Relaxed structures from a DFT study of these cases:
- MoF6 adsorbed on a full inhibitor layer of butanethiol (bound by BuSH → C4H9S* + ½ H2; 5.6 per nm²) on bare TiN(100)
- the reaction [C4H9S]* + MoF6 → F* + [C4H9S]MoF5* at a full inhibitor layer of butanethiol (bound by BuSH → C4H9S* + ½ H2; 5.6 per nm²) on bare TiN(100)
- MoF6 adsorbed on a full inhibitor layer of butanethiol (bound by BuSH → C4H9S* + ½ H2; 5.6 per nm²), less one molecule per cell, on bare TiN(100)
- the reaction [C4H9S]* + MoF6 → F* + [C4H9S]MoF5 at a full inhibitor layer of butanethiol (bound by BuSH → C4H9S* + ½ H2; 5.6 per nm²), less one molecule per cell, on bare TiN(100)
- the reaction MoF6 → MoF6* (between the inhibitors) at a full inhibitor layer of butanethiol (bound by BuSH → C4H9S* + ½ H2; 5.6 per nm²), less one molecule per cell, on bare TiN(100)

They can include metastable forms and reference structures, such as a clean host or a free molecule. Learned potentials proposed many of the starting structures, and made any amorphous part.

A slab (C36H81N80S9Ti80), relaxed in r2SCAN+rVV10 with the first 80 atoms held:
286
Lattice="13.3585 0 0 0 13.3585 0 0 0 27.5" pbc="T T F"
N 0 0 6
N 6.679 0 6
Ti 4.676 0.668 6
Ti 11.355 0.668 6
N 2.672 1.336 6
N 9.351 1.336 6
Ti 0.668 2.004 6
Ti 7.347 2.004 6
N 5.343 2.672 6
N 12.023 2.672 6
Ti 3.34 3.34 6
Ti 10.019 3.34 6
N 1.336 4.008 6
N 8.015 4.008 6
Ti 6.011 4.676 6
Ti 12.691 4.676 6
N 4.008 5.343 6
N 10.687 5.343 6
Ti 2.004 6.011 6
Ti 8.683 6.011 6
N 0 6.679 6
N 6.679 6.679 6
Ti 4.676 7.347 6
Ti 11.355 7.347 6
N 2.672 8.015 6
N 9.351 8.015 6
Ti 0.668 8.683 6
Ti 7.347 8.683 6
N 5.343 9.351 6
N 12.023 9.351 6
Ti 3.34 10.019 6
Ti 10.019 10.019 6
N 1.336 10.687 6
N 8.015 10.687 6
Ti 6.011 11.355 6
Ti 12.691 11.355 6
N 4.008 12.023 6
N 10.687 12.023 6
Ti 2.004 12.691 6
Ti 8.683 12.691 6
Ti 0 0 8.112
Ti 6.679 0 8.112
N 4.676 0.668 8.112
N 11.355 0.668 8.112
Ti 2.672 1.336 8.112
Ti 9.351 1.336 8.112
N 0.668 2.004 8.112
N 7.347 2.004 8.112
Ti 5.343 2.672 8.112
Ti 12.023 2.672 8.112
N 3.34 3.34 8.112
N 10.019 3.34 8.112
Ti 1.336 4.008 8.112
Ti 8.015 4.008 8.112
N 6.011 4.676 8.112
N 12.691 4.676 8.112
Ti 4.008 5.343 8.112
Ti 10.687 5.343 8.112
N 2.004 6.011 8.112
N 8.683 6.011 8.112
Ti 0 6.679 8.112
Ti 6.679 6.679 8.112
N 4.676 7.347 8.112
N 11.355 7.347 8.112
Ti 2.672 8.015 8.112
Ti 9.351 8.015 8.112
N 0.668 8.683 8.112
N 7.347 8.683 8.112
Ti 5.343 9.351 8.112
Ti 12.023 9.351 8.112
N 3.34 10.019 8.112
N 10.019 10.019 8.112
Ti 1.336 10.687 8.112
Ti 8.015 10.687 8.112
N 6.011 11.355 8.112
N 12.691 11.355 8.112
Ti 4.008 12.023 8.112
Ti 10.687 12.023 8.112
N 2.004 12.691 8.112
N 8.683 12.691 8.112
Ti 4.683 0.651 10.217
Ti 11.37 0.677 10.228
N 2.669 1.339 10.236
Ti 0.642 1.994 10.229
Ti 7.353 2.014 10.236
Ti 10.015 3.329 10.242
Ti 3.362 3.351 10.235
N 1.336 4.005 10.238
Ti 5.998 4.666 10.232
Ti 12.68 4.692 10.21
Ti 1.993 6.024 10.217
Ti 8.695 6.014 10.229
Ti 4.688 7.339 10.234
Ti 11.338 7.346 10.234
Ti 0.673 8.697 10.221
Ti 7.334 8.674 10.235
Ti 3.33 10.003 10.232
Ti 10.032 10.027 10.225
Ti 6.026 11.354 10.224
Ti 12.678 11.361 10.24
Ti 2.011 12.675 10.205
Ti 8.671 12.687 10.237
N 6.68 0.006 10.265
N 9.355 1.328 10.274
N 5.345 2.661 10.269
N 12.019 2.683 10.273
N 8.011 4.014 10.271
N 4 5.347 10.264
N 10.685 5.337 10.271
N 6.683 6.666 10.273
N 13.349 6.695 10.261
N 2.677 8.007 10.268
N 9.344 8.024 10.268
N 12.026 9.348 10.269
N 5.337 9.353 10.266
N 1.329 10.692 10.265
N 8.02 10.677 10.27
N 4.015 12.004 10.26
N 10.682 12.036 10.271
N 0.006 13.353 10.27
Ti 2.672 1.34 12.22
Ti 1.338 4.007 12.224
N 12.742 4.718 12.238
N 0.726 8.715 12.248
N 2.069 12.71 12.226
N 4.61 0.62 12.252
N 11.429 0.707 12.264
N 7.405 2.03 12.286
N 9.962 3.313 12.31
N 5.937 4.635 12.286
N 1.928 5.992 12.256
N 8.742 6.042 12.263
N 11.29 7.323 12.299
N 4.728 7.371 12.287
N 7.279 8.646 12.29
N 3.272 9.984 12.284
N 10.079 10.055 12.259
N 12.632 11.334 12.309
N 6.067 11.38 12.268
N 8.615 12.66 12.289
Ti 6.66 0.027 12.37
Ti 9.366 1.318 12.378
N 0.674 2.008 12.396
Ti 5.34 2.651 12.376
Ti 12.028 2.698 12.389
N 3.332 3.334 12.429
Ti 8.014 4.025 12.381
Ti 3.994 5.34 12.379
Ti 10.709 5.317 12.381
Ti 6.69 6.653 12.373
Ti 13.336 6.723 12.367
Ti 2.685 7.976 12.357
Ti 9.345 8.037 12.376
Ti 12.04 9.342 12.377
Ti 5.335 9.365 12.378
Ti 1.328 10.723 12.372
Ti 8.028 10.668 12.371
Ti 4.028 11.977 12.357
Ti 10.683 12.052 12.378
Ti 0.025 13.354 12.38
S 10.24 0.1 14.515
S 6.117 1.403 14.513
S 11.676 4.105 14.538
S 7.611 5.393 14.522
S 3.541 6.571 14.529
S 12.961 8.159 14.517
S 8.929 9.436 14.513
S 4.899 10.704 14.526
S 0.972 12.207 14.508
H 3.868 0.567 14.855
H 1.353 5.612 14.906
H 2.716 9.808 15.06
H 8.042 12.632 15.087
H 9.52 3.27 15.219
H 5.442 4.551 15.154
H 10.774 7.39 15.189
H 6.755 8.597 15.151
H 12.151 11.459 15.219
C 4.734 0.761 15.503
C 2.268 5.71 15.506
C 3.651 9.948 15.617
C 8.97 12.808 15.643
C 10.472 3.442 15.734
H 2.638 4.701 15.718
C 6.39 4.703 15.681
C 11.73 7.539 15.703
C 7.705 8.755 15.674
C 13.107 11.635 15.723
H 4.019 8.952 15.877
H 5.041 13.147 15.895
H 6.753 3.717 15.982
H 12.076 6.558 16.033
H 8.072 7.773 15.98
H 9.324 11.835 15.993
H 10.848 2.469 16.06
H 0.101 10.672 16.098
H 3.985 2.648 16.221
H 12.569 0.226 16.446
H 8.363 1.356 16.421
H 1.535 7.429 16.55
H 11.156 9.438 16.53
H 7.083 10.618 16.538
C 4.371 1.708 16.634
H 9.893 5.339 16.559
H 5.766 6.56 16.552
H 2.93 11.723 16.581
C 8.73 0.399 16.806
C 1.971 6.456 16.798
C 10.284 4.38 16.916
C 6.199 5.611 16.884
C 11.57 8.488 16.882
C 7.517 9.671 16.874
C 3.411 10.781 16.865
C 12.95 12.641 16.853
H 2.439 0.855 17.05
H 5.281 1.968 17.185
H 0.099 5.472 17.2
H 9.683 0.603 17.307
H 7.178 5.845 17.319
H 2.913 6.657 17.319
H 12.559 8.713 17.302
H 8.498 9.906 17.304
H 4.376 11.041 17.318
H 0.576 12.858 17.282
H 6.791 12.976 17.31
H 11.259 4.584 17.375
H 1.6 9.767 17.436
H 8.364 3.624 17.517
H 4.337 4.736 17.513
H 5.652 8.819 17.522
H 11.035 11.927 17.522
C 3.357 1.1 17.597
H 9.687 7.701 17.558
C 1.037 5.684 17.723
C 7.739 13.195 17.818
H 1.479 4.708 17.95
C 6.635 9.048 17.95
C 2.556 10.047 17.893
H 3.753 0.15 17.971
C 9.345 3.803 17.97
C 5.31 4.984 17.952
C 10.681 7.905 17.974
C 12.022 12.137 17.951
H 3.046 9.104 18.164
H 8.11 12.235 18.19
H 9.714 2.821 18.284
H 5.747 4.031 18.272
H 11.082 6.934 18.285
H 7.062 8.086 18.253
H 12.398 11.18 18.329
H 2.633 2.968 18.425
H 7.109 1.742 18.65
H 11.531 0.738 18.746
C 3.043 2.017 18.77
H 0.315 7.412 18.819
H 8.81 5.687 18.912
H 4.67 6.842 18.877
H 10.161 9.797 18.908
H 6.033 10.902 18.909
H 1.809 11.817 18.903
C 7.49 0.776 18.991
C 0.765 6.436 19.019
C 2.31 10.877 19.146
C 11.891 13.126 19.101
C 9.192 4.701 19.19
C 5.115 5.885 19.164
C 10.558 8.817 19.187
C 6.472 9.937 19.175
H 3.946 2.239 19.344
H 2.316 1.566 19.448
H 8.415 0.967 19.542
H 6.071 6.102 19.648
H 1.694 6.609 19.569
H 7.439 10.136 19.645
H 3.253 11.126 19.641
H 12.859 13.294 19.581
H 6.764 0.356 19.691
H 10.154 4.854 19.687
H 0.087 5.883 19.672
H 11.534 8.981 19.652
H 8.505 4.268 19.92
H 4.461 5.42 19.906
H 9.895 8.389 19.943
H 5.827 9.47 19.923
H 1.687 10.342 19.866
H 11.196 12.77 19.864

A slab (C32FH72N80S8Ti80), relaxed in r2SCAN+rVV10 with the first 80 atoms held:
273
Lattice="13.3585 0 0 0 13.3585 0 0 0 30" pbc="T T F"
N 0 0 6
N 6.679 0 6
Ti 4.676 0.668 6
Ti 11.355 0.668 6
N 2.672 1.336 6
N 9.351 1.336 6
Ti 0.668 2.004 6
Ti 7.347 2.004 6
N 5.343 2.672 6
N 12.023 2.672 6
Ti 3.34 3.34 6
Ti 10.019 3.34 6
N 1.336 4.008 6
N 8.015 4.008 6
Ti 6.011 4.676 6
Ti 12.691 4.676 6
N 4.008 5.343 6
N 10.687 5.343 6
Ti 2.004 6.011 6
Ti 8.683 6.011 6
N 0 6.679 6
N 6.679 6.679 6
Ti 4.676 7.347 6
Ti 11.355 7.347 6
N 2.672 8.015 6
N 9.351 8.015 6
Ti 0.668 8.683 6
Ti 7.347 8.683 6
N 5.343 9.351 6
N 12.023 9.351 6
Ti 3.34 10.019 6
Ti 10.019 10.019 6
N 1.336 10.687 6
N 8.015 10.687 6
Ti 6.011 11.355 6
Ti 12.691 11.355 6
N 4.008 12.023 6
N 10.687 12.023 6
Ti 2.004 12.691 6
Ti 8.683 12.691 6
Ti 0 0 8.112
Ti 6.679 0 8.112
N 4.676 0.668 8.112
N 11.355 0.668 8.112
Ti 2.672 1.336 8.112
Ti 9.351 1.336 8.112
N 0.668 2.004 8.112
N 7.347 2.004 8.112
Ti 5.343 2.672 8.112
Ti 12.023 2.672 8.112
N 3.34 3.34 8.112
N 10.019 3.34 8.112
Ti 1.336 4.008 8.112
Ti 8.015 4.008 8.112
N 6.011 4.676 8.112
N 12.691 4.676 8.112
Ti 4.008 5.343 8.112
Ti 10.687 5.343 8.112
N 2.004 6.011 8.112
N 8.683 6.011 8.112
Ti 0 6.679 8.112
Ti 6.679 6.679 8.112
N 4.676 7.347 8.112
N 11.355 7.347 8.112
Ti 2.672 8.015 8.112
Ti 9.351 8.015 8.112
N 0.668 8.683 8.112
N 7.347 8.683 8.112
Ti 5.343 9.351 8.112
Ti 12.023 9.351 8.112
N 3.34 10.019 8.112
N 10.019 10.019 8.112
Ti 1.336 10.687 8.112
Ti 8.015 10.687 8.112
N 6.011 11.355 8.112
N 12.691 11.355 8.112
Ti 4.008 12.023 8.112
Ti 10.687 12.023 8.112
N 2.004 12.691 8.112
N 8.683 12.691 8.112
Ti 4.688 0.653 10.214
Ti 11.377 0.686 10.23
N 2.669 1.336 10.24
Ti 0.635 1.995 10.215
Ti 7.357 2.024 10.244
Ti 10.031 3.314 10.235
Ti 3.361 3.351 10.24
N 1.337 4.002 10.239
Ti 5.999 4.664 10.234
Ti 12.686 4.669 10.22
N 10.681 5.342 10.238
Ti 1.99 6.022 10.215
Ti 8.671 6.018 10.217
Ti 4.688 7.338 10.236
Ti 11.345 7.361 10.216
Ti 0.678 8.689 10.228
Ti 7.331 8.679 10.231
Ti 3.331 10.001 10.23
Ti 10.023 10.03 10.219
Ti 6.026 11.357 10.224
Ti 12.676 11.354 10.238
Ti 2.015 12.669 10.213
Ti 8.676 12.697 10.246
N 6.684 0.011 10.271
N 9.357 1.329 10.279
N 5.346 2.663 10.268
N 12.024 2.679 10.265
N 8.019 4.013 10.28
N 3.999 5.347 10.268
N 6.677 6.668 10.272
N 13.347 6.683 10.256
N 2.676 8.005 10.271
N 9.339 8.027 10.259
N 12.027 9.349 10.266
N 5.337 9.354 10.268
N 1.329 10.686 10.264
N 8.019 10.683 10.27
N 4.015 12.005 10.26
N 10.683 12.038 10.273
N 0.011 13.345 10.269
N 4.614 0.618 12.246
N 11.439 0.702 12.245
Ti 2.683 1.335 12.218
Ti 1.324 4.003 12.227
Ti 10.686 5.347 12.22
N 8.731 6.052 12.25
N 11.28 7.332 12.25
N 2.069 12.707 12.249
N 7.416 2.036 12.31
N 5.943 4.639 12.297
N 12.689 4.693 12.344
N 1.924 5.983 12.265
N 4.73 7.373 12.274
N 0.714 8.707 12.292
N 7.283 8.652 12.296
Ti 12.034 9.313 12.347
N 3.274 9.982 12.287
N 10.074 10.055 12.252
N 12.624 11.325 12.286
N 6.071 11.383 12.257
N 8.616 12.663 12.297
Ti 6.665 0.039 12.368
Ti 9.384 1.327 12.387
N 0.69 1.993 12.354
Ti 5.341 2.662 12.384
N 3.33 3.336 12.414
N 10.022 3.345 12.372
Ti 8.012 4.027 12.396
Ti 3.993 5.344 12.38
Ti 6.699 6.648 12.379
Ti 13.352 6.7 12.367
Ti 2.681 7.981 12.367
Ti 9.329 8.054 12.367
Ti 5.339 9.364 12.378
Ti 1.33 10.706 12.377
Ti 8.028 10.674 12.375
Ti 4.03 11.978 12.357
Ti 10.677 12.041 12.384
Ti 0.028 13.33 12.364
Ti 12.049 2.68 12.569
F 12.118 2.766 14.361
S 10.284 0.099 14.494
S 6.001 1.474 14.537
S 7.642 5.4 14.543
S 3.589 6.651 14.518
S 12.886 7.82 14.545
S 8.971 9.445 14.524
S 4.937 10.75 14.516
S 0.902 12.044 14.516
H 4.005 0.148 14.781
H 10.747 6.724 14.763
H 3.154 2.481 14.933
H 12.097 11.097 14.995
H 8.105 12.587 15.05
H 1.421 5.745 15.089
H 2.755 9.92 15.136
H 5.487 4.553 15.203
H 6.81 8.608 15.2
C 4.519 0.884 15.412
C 11.634 6.818 15.407
H 12.049 5.814 15.546
C 2.361 5.899 15.633
C 13.013 11.254 15.577
C 8.996 12.869 15.623
C 6.432 4.727 15.729
C 7.76 8.787 15.714
C 3.704 10.063 15.665
C 3.552 1.981 15.829
H 0.041 10.263 15.831
H 0.847 2.754 15.945
H 2.743 4.918 15.93
H 8.136 7.816 16.047
H 4.06 9.073 15.962
H 8.294 1.47 16.13
H 6.808 3.754 16.053
H 9.369 11.96 16.1
H 1.994 0.542 16.151
H 4.871 0.332 16.288
H 4.086 2.758 16.389
H 1.689 7.733 16.5
H 7.178 10.686 16.531
H 5.838 6.615 16.56
H 10.708 8.37 16.556
H 3.074 11.913 16.551
H 12.213 12.987 16.566
C 8.647 0.575 16.652
C 2.402 1.42 16.662
C 11.227 7.423 16.741
C 2.139 6.795 16.843
C 12.703 12.045 16.837
C 1.282 2.423 16.893
C 6.227 5.656 16.915
H 9.483 6.181 16.926
C 7.569 9.73 16.893
C 3.519 10.967 16.874
H 6.778 12.951 17.032
H 9.545 0.868 17.205
H 10.945 10.862 17.204
H 3.112 7.054 17.277
H 12.124 7.666 17.321
H 8.545 9.942 17.35
H 4.5 11.208 17.301
H 1.642 3.304 17.427
H 7.195 5.86 17.388
H 0.275 12.306 17.353
H 0.471 1.984 17.479
H 4.299 4.894 17.491
H 0.312 5.845 17.475
C 10.337 6.48 17.544
H 5.643 8.995 17.5
H 1.664 10.09 17.519
C 7.568 0.085 17.612
H 2.798 1.065 17.62
H 6.483 1.942 17.775
H 10.89 5.558 17.758
C 11.811 11.229 17.769
C 1.262 6.167 17.918
C 6.63 9.155 17.947
C 2.644 10.331 17.948
C 5.276 5.07 17.954
H 12.356 10.333 18.091
H 6.986 8.166 18.25
H 5.644 4.089 18.273
H 1.744 5.26 18.296
H 3.083 9.374 18.252
H 7.985 12.672 18.269
C 6.962 1.213 18.434
H 9.303 8.033 18.648
H 0.526 8.04 18.733
H 10.755 12.884 18.685
C 9.857 7.111 18.844
H 4.728 6.955 18.884
H 6.142 11.042 18.907
H 2.022 12.184 18.889
H 7.728 1.74 19.009
C 11.342 12.013 18.986
H 6.209 0.846 19.136
C 1.004 7.12 19.078
C 5.107 5.971 19.171
C 6.504 10.046 19.175
C 2.472 11.227 19.166
H 9.202 6.439 19.401
H 10.701 7.367 19.49
H 1.942 7.404 19.563
H 3.437 11.44 19.632
H 10.719 11.401 19.641
H 12.191 12.374 19.572
H 6.063 6.128 19.678
H 7.473 10.172 19.665
H 0.359 6.668 19.834
H 4.411 5.542 19.894
H 5.812 9.623 19.906
H 1.832 10.762 19.919

A molecule (C4F5H9MoS), relaxed in r2SCAN+rVV10:
20
C4F5H9MoS
C -1.916 1.665 2.352
C -0.88 1.259 1.314
C -1.441 0.285 0.286
C -0.438 -0.121 -0.784
S 0.888 -1.133 -0.049
H -1.499 2.363 3.078
H -2.776 2.146 1.881
H -2.283 0.794 2.899
H -0.017 0.805 1.812
H -0.502 2.147 0.795
H -1.831 -0.606 0.786
H -2.291 0.747 -0.229
H 0.023 0.749 -1.254
H -0.899 -0.721 -1.57
Mo 2.441 -1.649 -1.711
F 1.512 -3.048 -2.481
F 3.926 -2.43 -2.519
F 1.411 -0.6 -2.821
F 3.505 -0.145 -1.587
F 3.065 -2.506 -0.196
